Relaxed structures from a DFT study of the (20-21) twin boundary in WC-type MoP

They can include metastable forms and reference structures, such as a clean host or a free molecule. Learned potentials proposed many of the starting structures, and made any amorphous part.

One form of the boundary (MoP), relaxed in r2SCAN:
{"group": "Cmc2_1", "cell": {"a": 3.235, "b": 13.904, "c": 27.231}, "sites": [["Mo", "4a", 0, 0.0044, 0.6623], ["Mo", "4a", 0, 0.0421, 0.9276], ["Mo", "4a", 0, 0.1668, 0.4745], ["Mo", "4a", 0, 0.2041, 0.1155], ["Mo", "4a", 0, 0.2109, 0.7081], ["Mo", "4a", 0, 0.2524, 0.88], ["Mo", "4a", 0, 0.319, 0.2917], ["Mo", "4a", 0, 0.3762, 0.5214], ["Mo", "4a", 0, 0.4148, 0.0686], ["Mo", "4a", 0, 0.4637, 0.8366], ["P", "4a", 0, 0.046, 0.0768], ["P", "4a", 0, 0.0913, 0.8409], ["P", "4a", 0, 0.1156, 0.3878], ["P", "4a", 0, 0.1635, 0.6227], ["P", "4a", 0, 0.255, 0.0294], ["P", "4a", 0, 0.3114, 0.7899], ["P", "4a", 0, 0.3255, 0.4348], ["P", "4a", 0, 0.3715, 0.6739], ["P", "4a", 0, 0.4181, 0.2199], ["P", "4a", 0, 0.4645, 0.9824]]}

One form of the boundary (MoP), relaxed in r2SCAN:
{"group": "Cmc2_1", "cell": {"a": 3.235, "b": 13.904, "c": 25.73}, "sites": [["Mo", "4a", 0, 0.0704, 0.471], ["Mo", "4a", 0, 0.0922, 0.1688], ["Mo", "4a", 0, 0.1215, 0.7168], ["Mo", "4a", 0, 0.1386, 0.9201], ["Mo", "4a", 0, 0.2292, 0.272], ["Mo", "4a", 0, 0.2801, 0.5207], ["Mo", "4a", 0, 0.3008, 0.1207], ["Mo", "4a", 0, 0.3479, 0.873], ["Mo", "4a", 0, 0.44, 0.3202], ["Mo", "4a", 0, 0.4885, 0.5707], ["P", "4a", 0, 0.0193, 0.3796], ["P", "4a", 0, 0.0687, 0.6274], ["P", "4a", 0, 0.1441, 0.0788], ["P", "4a", 0, 0.1894, 0.8276], ["P", "4a", 0, 0.2303, 0.4299], ["P", "4a", 0, 0.2787, 0.6835], ["P", "4a", 0, 0.3519, 0.0297], ["P", "4a", 0, 0.394, 0.7843], ["P", "4a", 0, 0.4386, 0.479], ["P", "4a", 0, 0.4989, 0.7232]]}

One form of the boundary (58 Mo and 58 P atoms), relaxed in r2SCAN:
116
Lattice="4.8529 6.9522 0 -4.8529 6.9522 0 0 0 25.2152" pbc="T T T"
Mo 0 3.025 0.988
Mo -1.627 9.982 0.968
Mo 1.627 9.982 0.968
P -1.615 4.853 1.197
P 1.615 4.853 1.197
P 0 11.813 1.181
Mo -1.614 7.071 2.24
Mo 1.614 7.071 2.24
Mo 0 0.129 2.252
P 0 8.905 2.422
P -3.244 8.913 2.49
P 3.244 8.913 2.49
Mo 0 11.099 3.512
Mo -1.629 4.142 3.563
Mo 1.629 4.142 3.563
P -3.246 5.984 3.715
P 0 5.954 3.701
P 3.246 5.984 3.715
Mo 0 8.132 4.719
Mo -3.226 8.204 4.824
Mo 3.226 8.204 4.824
P -1.562 10.013 5.108
P 1.562 10.013 5.108
P 0 3.077 5.203
Mo -3.378 5.307 5.995
Mo 3.378 5.307 5.995
P -1.506 6.752 6.073
P 1.506 6.752 6.073
P 0 0.308 6.423
Mo -1.701 3.266 7.087
Mo 1.701 3.266 7.087
Mo 0 10.045 7.265
P -1.747 8.4 7.499
P 1.747 8.4 7.499
P 0 4.302 8.536
Mo -1.635 6.15 8.512
Mo 1.635 6.15 8.512
Mo 0 13.024 8.465
P -1.621 11.287 8.655
P 1.621 11.287 8.655
Mo 0 2.172 9.706
Mo -1.643 9.091 9.786
Mo 1.643 9.091 9.786
P -3.281 7.273 9.938
P 0 7.265 9.947
P 3.281 7.273 9.938
Mo -3.234 5.049 11.016
Mo 3.234 5.049 11.016
Mo 0 5.07 10.97
P -1.581 3.227 11.227
P 1.581 3.227 11.227
P 0 10.188 11.245
Mo -3.236 7.967 12.294
Mo 0 7.972 12.299
Mo 3.236 7.967 12.294
P -1.619 6.135 12.497
P 1.619 6.135 12.497
P 0 13.086 12.507
Mo -1.627 3.923 13.575
Mo 1.627 3.923 13.575
Mo 0 10.879 13.595
P 0 2.092 13.788
P -1.615 9.052 13.805
P 1.615 9.052 13.805
Mo -1.614 6.833 14.847
Mo 1.614 6.833 14.847
Mo 0 13.776 14.859
P 0 4.999 15.029
P -3.244 4.991 15.097
P 3.244 4.991 15.097
Mo 0 2.806 16.119
Mo -1.629 9.762 16.171
Mo 1.629 9.762 16.171
P -3.246 7.921 16.323
P 3.246 7.921 16.323
P 0 7.95 16.308
Mo 0 5.772 17.327
Mo -3.226 5.701 17.431
Mo 3.226 5.701 17.431
P -1.562 3.891 17.716
P 1.562 3.891 17.716
P 0 10.827 17.811
Mo -3.378 8.597 18.602
Mo 3.378 8.597 18.602
P -1.506 7.153 18.68
P 1.506 7.153 18.68
P 0 13.596 19.031
Mo -1.701 10.638 19.695
Mo 1.701 10.638 19.695
Mo 0 3.86 19.873
P -1.747 5.505 20.106
P 1.747 5.505 20.106
Mo 0 0.88 21.072
Mo -1.635 7.755 21.12
Mo 1.635 7.755 21.12
P 0 9.603 21.144
P -1.621 2.617 21.263
P 1.621 2.617 21.263
Mo 0 11.732 22.314
Mo -1.643 4.814 22.394
Mo 1.643 4.814 22.394
P -3.281 6.632 22.546
P 3.281 6.632 22.546
P 0 6.639 22.555
Mo 0 8.835 23.578
Mo -3.234 8.856 23.623
Mo 3.234 8.856 23.623
P -1.581 10.678 23.834
P 1.581 10.678 23.834
P 0 3.716 23.853
Mo -3.236 5.937 24.901
Mo 0 5.933 24.906
Mo 3.236 5.937 24.901
P 0 0.819 25.115
P -1.619 7.769 25.104
P 1.619 7.769 25.104

One form of the boundary (42 Mo and 42 P atoms), relaxed in r2SCAN:
84
Lattice="6.4705 0 0 1.6176 6.9522 0 0 0 27.5594" pbc="T T T"
Mo 3.985 5.095 0.535
Mo 7.199 5.093 0.525
P 2.353 6.925 0.739
P 5.599 6.929 0.782
Mo 0.731 2.195 1.806
Mo 3.981 2.195 1.834
P 2.345 4.025 2.003
P 5.603 4.052 2.068
Mo 2.334 6.219 3.067
Mo 5.607 6.222 3.141
P 2.336 1.072 3.263
P 5.611 1.123 3.301
Mo 2.332 3.295 4.329
Mo 5.604 3.305 4.463
P 3.916 5.115 4.614
P 7.255 5.13 4.747
Mo 2.196 0.357 5.571
Mo 5.759 0.396 5.575
P 3.957 1.924 5.693
P 0.803 2.31 5.983
Mo 2.529 5.129 6.755
P 4.473 3.698 6.863
Mo 0.843 1.068 8.007
Mo 4.115 1.125 7.984
P 7.242 6.218 8.033
P 4.15 6.298 8.063
Mo 4.153 4.088 9.201
Mo 7.346 4.126 9.251
P 2.47 2.307 9.372
P 5.77 2.292 9.425
Mo 2.5 0.072 10.452
Mo 5.731 0.077 10.456
P 2.483 5.212 10.679
P 5.739 5.194 10.703
Mo 2.496 2.994 11.737
Mo 5.731 2.979 11.774
P 0.884 1.144 11.947
P 4.108 1.155 11.967
Mo 2.498 5.898 13.037
Mo 5.722 5.89 13.057
P 7.357 4.068 13.24
P 4.101 4.062 13.257
Mo 0.89 1.86 14.305
Mo 4.103 1.857 14.315
P 5.735 0.027 14.519
P 2.489 0.024 14.562
Mo 4.107 4.757 15.614
Mo 7.357 4.757 15.586
P 2.485 2.9 15.848
P 5.743 2.927 15.782
Mo 5.754 0.733 16.847
Mo 2.481 0.73 16.92
P 5.752 5.88 17.043
P 2.477 5.829 17.08
Mo 5.756 3.657 18.109
Mo 2.484 3.647 18.243
P 4.172 1.838 18.394
P 0.833 1.822 18.527
Mo 2.329 6.556 19.355
Mo 5.892 6.595 19.35
P 4.131 5.028 19.472
P 7.285 4.642 19.763
Mo 5.559 1.823 20.534
P 3.616 3.254 20.642
P 0.846 0.734 21.812
P 3.938 0.654 21.843
Mo 3.973 5.827 21.764
Mo 7.246 5.884 21.786
Mo 0.742 2.826 23.031
Mo 3.935 2.864 22.981
P 5.618 4.645 23.152
P 2.318 4.66 23.204
Mo 2.357 6.875 24.235
Mo 5.588 6.881 24.231
P 5.605 1.741 24.459
P 2.349 1.758 24.483
Mo 5.593 3.958 25.516
Mo 2.357 3.973 25.554
P 3.98 5.797 25.746
P 7.204 5.808 25.727
Mo 2.366 1.062 26.837
Mo 5.59 1.055 26.817
P 0.731 2.884 27.02
P 3.987 2.89 27.037

One form of the boundary (MoP), relaxed in r2SCAN:
{"group": "Cmc2_1", "cell": {"a": 3.235, "b": 13.904, "c": 26.668}, "sites": [["Mo", "4a", 0, 0.0153, 0.7135], ["Mo", "4a", 0, 0.0292, 0.9755], ["Mo", "4a", 0, 0.1265, 0.288], ["Mo", "4a", 0, 0.1798, 0.5226], ["Mo", "4a", 0, 0.1914, 0.1655], ["Mo", "4a", 0, 0.238, 0.9266], ["Mo", "4a", 0, 0.3395, 0.3344], ["Mo", "4a", 0, 0.389, 0.5707], ["Mo", "4a", 0, 0.4011, 0.1205], ["Mo", "4a", 0, 0.4477, 0.8777], ["P", "4a", 0, 0.0319, 0.1258], ["P", "4a", 0, 0.079, 0.887], ["P", "4a", 0, 0.1293, 0.4342], ["P", "4a", 0, 0.1762, 0.681], ["P", "4a", 0, 0.2443, 0.0785], ["P", "4a", 0, 0.286, 0.8383], ["P", "4a", 0, 0.3395, 0.4828], ["P", "4a", 0, 0.3832, 0.7185], ["P", "4a", 0, 0.4509, 0.0319], ["P", "4a", 0, 0.487, 0.2871]]}

The cleaved cell (20 Mo and 20 P atoms, net moment 0.5 μB), relaxed in r2SCAN:
40
Lattice="3.2352 0 0 -1.6176 6.9522 0 0 0 38.73" pbc="T T F"
P 1.615 1.238 7.136
Mo -0.002 3.05 7.24
P 1.615 4.373 8.389
Mo -0.003 6.12 8.431
Mo 1.615 2.136 9.507
P -0.002 0.302 9.799
Mo 1.615 5.034 10.824
P -0.002 3.204 11.039
Mo -0.002 0.988 12.148
P -0.003 6.111 12.34
Mo -0.002 3.903 13.403
P 1.615 2.07 13.637
Mo -0.003 6.806 14.69
P 1.615 4.959 14.902
Mo 1.615 2.78 15.977
P -0.002 0.966 16.152
Mo 1.615 5.68 17.219
P -0.002 3.883 17.593
Mo -0.002 1.7 18.454
P -0.003 6.946 18.616
Mo 1.615 3.774 19.874
P -0.003 5.489 20.193
Mo 1.615 0.842 21.118
P -0.002 2.642 21.306
Mo -0.002 4.846 22.474
P 1.615 6.692 22.647
Mo -0.002 1.939 23.685
P 1.615 3.763 23.943
Mo 1.615 5.985 24.997
P 1.615 0.872 25.2
Mo 1.615 3.068 26.278
P -0.002 4.898 26.5
Mo 1.615 0.169 27.552
P -0.002 2.002 27.799
Mo -0.002 4.194 28.835
P 1.615 6.037 29.014
Mo -0.002 1.279 30.113
P 1.615 3.114 30.463
Mo 1.615 5.361 31.221
P 1.615 0.068 31.594

The cleaved cell (20 Mo and 20 P atoms), relaxed in r2SCAN:
40
Lattice="3.2352 0 0 -1.6176 6.9522 0 0 0 38.73" pbc="T T F"
P 0.01 6.586 7.063
Mo 0.01 1.375 7.796
P 1.627 3.416 7.779
Mo 1.628 5.618 8.686
P 1.628 1.15 9.594
Mo 0.01 3.294 9.722
Mo 0.009 6.124 11.017
P 1.627 4.376 11.152
Mo 1.626 2.139 12.134
P 0.009 0.345 12.446
Mo 1.625 5.035 13.505
P 0.008 3.19 13.679
Mo 0.006 0.997 14.792
P 0.007 6.125 14.992
Mo 0.005 3.908 16.037
P 1.623 2.078 16.288
Mo 0.004 6.808 17.336
P 1.622 4.961 17.55
Mo 1.619 2.778 18.628
P 0.002 0.96 18.804
Mo 1.617 5.673 19.87
P 0.001 3.874 20.243
Mo -0.003 1.69 21.107
P -0.002 6.934 21.267
Mo 1.604 3.762 22.522
P -0.015 5.475 22.842
Mo 1.604 0.83 23.762
P -0.013 2.634 23.952
Mo -0.015 4.833 25.128
P 1.603 6.684 25.287
Mo -0.015 1.918 26.329
P 1.602 3.734 26.594
Mo 1.602 5.971 27.629
P 1.602 0.855 27.87
Mo 1.602 3.043 28.919
P -0.016 4.883 29.098
Mo 1.602 0.13 30.191
P -0.016 1.964 30.549
Mo -0.016 4.209 31.304
P 1.602 5.873 31.667
